Relaxed structures: Al0.8125Ga0.1875As/Al0.1875Ga0.8125As0.625P0.375 on GaAs(001)

Each layer is strained to the substrate's lattice, and an alloy is one quasirandom cell.

A superlattice of the two layers (Al24As41Ga24P7), relaxed in r2SCAN:
96
Lattice="7.9917 0 0 0 7.9917 0 0 0 33.5298" pbc="T T T"
Al 0.002 0.038 0.716
Al 0.002 3.959 0.712
Ga 3.994 3.996 0.746
Al 3.993 0.002 0.751
As 1.989 0.007 2.147
As 6.001 0.011 2.142
As 1.986 3.989 2.146
As 6.004 3.986 2.142
Al 1.989 5.992 3.548
Ga 6 5.992 3.549
Al 1.998 2 3.565
Al 5.992 1.999 3.567
As -0.001 1.999 4.976
As 3.995 1.995 4.975
As 0.002 5.994 4.975
As 3.992 5.997 4.96
Al 7.99 0 6.387
Ga 3.996 3.999 6.384
Al 7.989 3.997 6.383
Al 3.997 7.989 6.386
As 1.994 3.997 7.801
As 5.996 3.997 7.801
As 1.999 7.99 7.799
As 5.992 7.991 7.8
Al 1.999 1.998 9.212
Al 5.992 1.998 9.212
Al 1.999 5.993 9.213
Al 5.992 5.993 9.212
As 3.997 1.993 10.625
As 7.99 1.998 10.627
As 3.996 5.997 10.624
As 7.991 5.994 10.623
Al 0 3.999 12.036
Ga 3.998 3.997 12.038
Al -0.001 7.989 12.041
Al 3.997 7.99 12.043
As 5.993 0.001 13.457
As 1.996 3.997 13.45
As 5.996 3.995 13.455
As 1.999 7.989 13.453
Al 1.998 2 14.857
Al 5.993 2 14.868
Al 2.007 5.99 14.863
Ga 5.986 5.991 14.876
As 0.004 1.996 16.27
As 3.991 1.992 16.271
As 0.009 5.996 16.272
As 3.989 5.996 16.297
Al 0.004 0 17.686
Al 3.992 0.012 17.705
Ga 0.004 3.997 17.681
Ga 3.992 3.981 17.696
As 1.99 0.006 19.113
As 6.002 0.009 19.087
As 1.991 3.989 19.112
As 6 3.988 19.088
Ga 1.952 1.999 20.545
Ga 6.036 2 20.511
Ga 1.995 5.991 20.515
Ga 5.997 5.993 20.479
As 4.012 1.999 21.897
P 7.971 1.997 21.887
As 4.014 5.993 21.902
As 7.974 5.992 21.906
Ga 4.047 0.003 23.307
Al 7.942 0.053 23.257
Ga 7.943 3.941 23.255
Ga 4.048 3.992 23.305
As 1.983 0.016 24.633
P 6.011 0.014 24.642
As 1.985 3.98 24.634
P 6.011 3.982 24.64
Ga 6.042 5.99 25.944
Ga 5.998 2.002 25.984
Ga 1.947 5.992 26.012
Ga 1.998 2 26.057
P 4.014 1.998 27.335
P 7.976 1.999 27.336
As 4.012 5.992 27.343
P 7.974 5.994 27.337
Al 7.98 0.004 28.647
Ga 7.982 3.994 28.644
Al 4.006 0.054 28.696
Ga 4.006 3.94 28.693
As 1.982 0.019 30.063
As 6.009 0.019 30.085
As 1.982 3.979 30.067
As 6.011 3.98 30.088
Ga 1.996 5.994 31.45
Ga 1.941 2 31.509
Ga 6.051 2 31.52
Ga 5.996 5.994 31.464
P 0.002 1.998 32.893
As 3.994 1.998 32.871
As 0.004 5.994 32.873
As 3.992 5.997 32.868
